Relaxed structures from a DFT study of CH3CH2CHC adsorbed on N/Ti-terminated TiN(100)

They can include metastable forms and reference structures, such as a clean host or a free molecule. Learned potentials proposed many of the starting structures, and made any amorphous part.

A slab (C4H6N48Ti48), relaxed in rev-vdW-DF2 with the first 48 atoms held:
106
Lattice="10.7848 0 0 -4.148 9.9552 0 0 0 25" pbc="T T F"
N 0.01 0 6
Ti 2.084 0.415 6
N 4.158 0.83 6
Ti 6.232 1.244 6
N 8.306 1.659 6
Ti -0.405 2.074 6
N 1.669 2.489 6
Ti 3.743 2.904 6
N 5.817 3.318 6
Ti 7.891 3.733 6
N -0.82 4.148 6
Ti 1.254 4.563 6
N 3.328 4.978 6
Ti 5.402 5.392 6
N 7.476 5.807 6
Ti -1.234 6.222 6
N 0.84 6.637 6
Ti 2.914 7.052 6
N 4.988 7.466 6
Ti 7.062 7.881 6
N -1.649 8.296 6
Ti 0.425 8.711 6
N 2.499 9.126 6
Ti 4.573 9.54 6
Ti 0.01 0 8.115
N 2.084 0.415 8.115
Ti 4.158 0.83 8.115
N 6.232 1.244 8.115
Ti 8.306 1.659 8.115
N -0.405 2.074 8.115
Ti 1.669 2.489 8.115
N 3.743 2.904 8.115
Ti 5.817 3.318 8.115
N 7.891 3.733 8.115
Ti -0.82 4.148 8.115
N 1.254 4.563 8.115
Ti 3.328 4.978 8.115
N 5.402 5.392 8.115
Ti 7.476 5.807 8.115
N -1.234 6.222 8.115
Ti 0.84 6.637 8.115
N 2.914 7.052 8.115
Ti 4.988 7.466 8.115
N 7.062 7.881 8.115
Ti -1.649 8.296 8.115
N 0.425 8.711 8.115
Ti 2.499 9.126 8.115
N 4.573 9.54 8.115
Ti 2.086 0.413 10.229
N 4.162 0.831 10.237
Ti 6.232 1.237 10.21
N 8.305 1.655 10.239
Ti -0.4 2.077 10.225
N 1.67 2.493 10.235
Ti 3.739 2.897 10.207
N 5.816 3.317 10.237
Ti 7.893 3.734 10.199
N -0.819 4.149 10.241
Ti 1.248 4.562 10.206
N 3.328 4.976 10.239
Ti 5.418 5.411 10.232
Ti -1.256 6.222 10.229
N 0.839 6.636 10.238
Ti 2.928 7.058 10.221
Ti 7.056 7.868 10.235
N -1.65 8.294 10.245
Ti 0.423 8.714 10.223
N 2.501 9.125 10.242
Ti 4.58 9.519 10.234
N -4.137 9.954 10.238
N 7.478 5.808 10.266
N 4.989 7.468 10.258
Ti 0.003 0.116 12.221
Ti 4.165 0.845 12.231
Ti 8.291 1.661 12.228
Ti 1.683 2.505 12.229
Ti 5.804 3.307 12.222
Ti -0.804 4.139 12.236
Ti 3.323 4.961 12.226
Ti 0.858 6.625 12.228
Ti -1.55 8.327 12.235
Ti 2.489 9.133 12.236
N 5.373 5.35 12.325
Ti 7.497 5.716 12.328
Ti 4.9 7.432 12.307
N 2.088 0.424 12.39
N 6.235 1.243 12.384
N -0.407 2.095 12.399
N 3.744 2.901 12.38
N 7.89 3.727 12.391
N 1.255 4.563 12.38
N -1.222 6.228 12.38
N 2.906 7.045 12.404
N 0.438 8.715 12.397
N 4.578 9.556 12.378
N 7.078 7.956 12.459
C 6.848 7.23 13.642
C 6.041 7.696 14.652
H 5.748 8.76 14.67
H 5.518 4.926 15.054
H 7.135 5.288 15.687
C 6.06 5.437 15.865
C 5.708 6.922 15.901
H 4.631 7.043 16.12
H 5.797 4.951 16.815
H 6.224 7.398 16.758

A slab (C4H6N48Ti48), relaxed in rev-vdW-DF2 with the first 48 atoms held:
106
Lattice="10.7848 0 0 -4.148 9.9552 0 0 0 25" pbc="T T F"
N 0.01 0 6
Ti 2.084 0.415 6
N 4.158 0.83 6
Ti 6.232 1.244 6
N 8.306 1.659 6
Ti -0.405 2.074 6
N 1.669 2.489 6
Ti 3.743 2.904 6
N 5.817 3.318 6
Ti 7.891 3.733 6
N -0.82 4.148 6
Ti 1.254 4.563 6
N 3.328 4.978 6
Ti 5.402 5.392 6
N 7.476 5.807 6
Ti -1.234 6.222 6
N 0.84 6.637 6
Ti 2.914 7.052 6
N 4.988 7.466 6
Ti 7.062 7.881 6
N -1.649 8.296 6
Ti 0.425 8.711 6
N 2.499 9.126 6
Ti 4.573 9.54 6
Ti 0.01 0 8.115
N 2.084 0.415 8.115
Ti 4.158 0.83 8.115
N 6.232 1.244 8.115
Ti 8.306 1.659 8.115
N -0.405 2.074 8.115
Ti 1.669 2.489 8.115
N 3.743 2.904 8.115
Ti 5.817 3.318 8.115
N 7.891 3.733 8.115
Ti -0.82 4.148 8.115
N 1.254 4.563 8.115
Ti 3.328 4.978 8.115
N 5.402 5.392 8.115
Ti 7.476 5.807 8.115
N -1.234 6.222 8.115
Ti 0.84 6.637 8.115
N 2.914 7.052 8.115
Ti 4.988 7.466 8.115
N 7.062 7.881 8.115
Ti -1.649 8.296 8.115
N 0.425 8.711 8.115
Ti 2.499 9.126 8.115
N 4.573 9.54 8.115
N 0.011 0.001 10.239
Ti 2.083 0.411 10.208
N 4.159 0.83 10.236
Ti 6.251 1.252 10.235
Ti -0.426 2.088 10.23
N 1.669 2.486 10.239
Ti 3.75 2.908 10.22
N 5.82 3.32 10.237
Ti 7.898 3.729 10.236
Ti 1.258 4.562 10.2
N 3.327 4.981 10.235
Ti 5.407 5.388 10.226
N 7.476 5.804 10.244
Ti -1.234 6.209 10.231
N 0.841 6.639 10.241
Ti 2.91 7.053 10.214
N 4.984 7.47 10.237
Ti 7.062 7.871 10.218
N -1.648 8.295 10.235
Ti 0.423 8.712 10.209
N 2.499 9.126 10.242
Ti 4.573 9.555 10.221
N 8.305 1.66 10.257
N -0.819 4.148 10.266
Ti 4.153 0.816 12.228
Ti 1.685 2.472 12.227
Ti 5.704 3.305 12.223
Ti 3.316 4.994 12.227
Ti 7.448 5.905 12.234
Ti 0.844 6.656 12.233
Ti 4.967 7.48 12.229
Ti -1.636 8.305 12.228
Ti 2.485 9.124 12.234
Ti -4.117 9.943 12.228
Ti 8.336 1.564 12.307
N -0.363 2.042 12.325
Ti -0.725 4.176 12.327
N 2.09 0.411 12.377
N 6.217 1.247 12.384
N 3.725 2.901 12.397
N 1.257 4.569 12.394
N 5.393 5.397 12.385
N -1.237 6.234 12.385
N 2.91 7.056 12.383
N 7.061 7.889 12.395
N 0.426 8.713 12.384
N 4.574 9.531 12.401
N 7.814 3.751 12.473
C 8.554 3.5 13.636
C 8.134 2.65 14.632
H 7.074 2.352 14.704
H 9.311 0.172 15.25
H -0.741 2.574 15.571
C 9.009 2.264 15.792
C 8.958 0.766 16.108
H 7.927 0.443 16.325
H 8.701 2.828 16.694
H 9.578 0.518 16.982

A slab (C4H6N48Ti48), relaxed in rev-vdW-DF2 with the first 48 atoms held:
106
Lattice="10.7848 0 0 -4.148 9.9552 0 0 0 25" pbc="T T F"
N 0.01 0 6
Ti 2.084 0.415 6
N 4.158 0.83 6
Ti 6.232 1.244 6
N 8.306 1.659 6
Ti -0.405 2.074 6
N 1.669 2.489 6
Ti 3.743 2.904 6
N 5.817 3.318 6
Ti 7.891 3.733 6
N -0.82 4.148 6
Ti 1.254 4.563 6
N 3.328 4.978 6
Ti 5.402 5.392 6
N 7.476 5.807 6
Ti -1.234 6.222 6
N 0.84 6.637 6
Ti 2.914 7.052 6
N 4.988 7.466 6
Ti 7.062 7.881 6
N -1.649 8.296 6
Ti 0.425 8.711 6
N 2.499 9.126 6
Ti 4.573 9.54 6
Ti 0.01 0 8.115
N 2.084 0.415 8.115
Ti 4.158 0.83 8.115
N 6.232 1.244 8.115
Ti 8.306 1.659 8.115
N -0.405 2.074 8.115
Ti 1.669 2.489 8.115
N 3.743 2.904 8.115
Ti 5.817 3.318 8.115
N 7.891 3.733 8.115
Ti -0.82 4.148 8.115
N 1.254 4.563 8.115
Ti 3.328 4.978 8.115
N 5.402 5.392 8.115
Ti 7.476 5.807 8.115
N -1.234 6.222 8.115
Ti 0.84 6.637 8.115
N 2.914 7.052 8.115
Ti 4.988 7.466 8.115
N 7.062 7.881 8.115
Ti -1.649 8.296 8.115
N 0.425 8.711 8.115
Ti 2.499 9.126 8.115
N 4.573 9.54 8.115
N 0.009 0.001 10.235
Ti 2.083 0.425 10.218
N 4.162 0.826 10.237
Ti 6.235 1.243 10.214
N 8.305 1.657 10.241
Ti -0.406 2.087 10.231
N 1.67 2.492 10.244
Ti 3.738 2.908 10.226
N 5.819 3.315 10.235
Ti 7.888 3.734 10.2
Ti 1.247 4.567 10.236
N 3.326 4.976 10.237
Ti 5.395 5.388 10.22
N 7.477 5.81 10.239
Ti -1.213 6.208 10.23
Ti 2.895 7.044 10.235
N 4.987 7.466 10.236
Ti 7.063 7.885 10.208
N -1.65 8.295 10.239
Ti 0.424 8.697 10.221
N 2.499 9.125 10.242
Ti 4.574 9.539 10.209
N -0.82 4.148 10.265
N 0.84 6.636 10.257
Ti 4.178 0.816 12.23
Ti 8.301 1.64 12.233
Ti 1.697 2.39 12.234
Ti 5.829 3.302 12.227
Ti 3.441 4.991 12.223
Ti 7.461 5.824 12.227
Ti 4.993 7.48 12.227
Ti -1.669 8.309 12.229
Ti 2.512 9.127 12.234
Ti 6.633 9.946 12.228
Ti -0.915 4.12 12.326
N -1.276 6.253 12.324
Ti 0.809 6.733 12.309
N 2.084 0.407 12.395
N 6.236 1.24 12.382
N -0.402 2.062 12.385
N 3.752 2.899 12.386
N 7.888 3.726 12.394
N 5.421 5.395 12.397
N 2.929 7.049 12.383
N 7.055 7.885 12.377
N 0.423 8.721 12.404
N 4.572 9.538 12.384
N 1.331 4.545 12.471
C 0.593 4.796 13.634
C 1.008 5.658 14.624
H 2.069 5.946 14.705
H -0.921 5.861 15.507
C 0.134 5.991 15.801
H 0.264 7.053 16.075
H 0.269 4.054 16.785
C 0.44 5.115 17.023
H 1.491 5.223 17.333
H -0.195 5.384 17.88

A slab (C4H6N48Ti48), relaxed in rev-vdW-DF2 with the first 48 atoms held:
106
Lattice="10.7848 0 0 -4.148 9.9552 0 0 0 25" pbc="T T F"
N 0.01 0 6
Ti 2.084 0.415 6
N 4.158 0.83 6
Ti 6.232 1.244 6
N 8.306 1.659 6
Ti -0.405 2.074 6
N 1.669 2.489 6
Ti 3.743 2.904 6
N 5.817 3.318 6
Ti 7.891 3.733 6
N -0.82 4.148 6
Ti 1.254 4.563 6
N 3.328 4.978 6
Ti 5.402 5.392 6
N 7.476 5.807 6
Ti -1.234 6.222 6
N 0.84 6.637 6
Ti 2.914 7.052 6
N 4.988 7.466 6
Ti 7.062 7.881 6
N -1.649 8.296 6
Ti 0.425 8.711 6
N 2.499 9.126 6
Ti 4.573 9.54 6
Ti 0.01 0 8.115
N 2.084 0.415 8.115
Ti 4.158 0.83 8.115
N 6.232 1.244 8.115
Ti 8.306 1.659 8.115
N -0.405 2.074 8.115
Ti 1.669 2.489 8.115
N 3.743 2.904 8.115
Ti 5.817 3.318 8.115
N 7.891 3.733 8.115
Ti -0.82 4.148 8.115
N 1.254 4.563 8.115
Ti 3.328 4.978 8.115
N 5.402 5.392 8.115
Ti 7.476 5.807 8.115
N -1.234 6.222 8.115
Ti 0.84 6.637 8.115
N 2.914 7.052 8.115
Ti 4.988 7.466 8.115
N 7.062 7.881 8.115
Ti -1.649 8.296 8.115
N 0.425 8.711 8.115
Ti 2.499 9.126 8.115
N 4.573 9.54 8.115
Ti 2.084 0.417 10.23
N 4.156 0.832 10.234
Ti 6.222 1.265 10.234
N 8.303 1.661 10.241
Ti -0.404 2.071 10.222
N 1.67 2.49 10.245
Ti 3.748 2.915 10.237
Ti 7.874 3.727 10.223
N -0.82 4.149 10.238
Ti 1.277 4.562 10.23
Ti 5.388 5.376 10.229
N 7.477 5.81 10.239
Ti -1.227 6.223 10.206
N 0.84 6.636 10.241
Ti 2.912 7.05 10.199
N 4.989 7.469 10.237
Ti 7.066 7.888 10.207
N -1.65 8.292 10.236
Ti 0.42 8.711 10.228
N 2.499 9.13 10.237
Ti 4.572 9.548 10.208
N -4.142 9.954 10.237
N 5.814 3.317 10.26
N 3.328 4.975 10.266
Ti 4.166 0.718 12.226
Ti 8.315 1.653 12.233
Ti 1.563 2.457 12.233
Ti -0.84 4.161 12.227
Ti 7.48 5.824 12.226
Ti 0.828 6.644 12.236
Ti 5.002 7.481 12.223
Ti -1.662 8.28 12.23
Ti 2.515 9.123 12.225
Ti 6.638 9.939 12.23
Ti 5.902 3.354 12.311
Ti 3.329 5.07 12.328
N 5.437 5.441 12.327
N 2.073 0.402 12.388
N 6.228 1.237 12.364
N -0.421 2.071 12.397
N 7.898 3.741 12.402
N 1.244 4.556 12.379
N -1.233 6.222 12.382
N 2.919 7.057 12.392
N 7.062 7.886 12.378
N 0.43 8.688 12.402
N 4.569 9.543 12.386
N 3.705 2.807 12.483
C 3.962 3.555 13.637
H 4.549 0.941 14.465
C 4.659 3.109 14.735
H 6.95 1.431 15.007
C 4.805 1.694 15.239
H 4.905 3.873 15.484
C 6.189 1.369 15.8
H 4.051 1.531 16.034
H 6.221 0.359 16.236
H 6.464 2.087 16.587
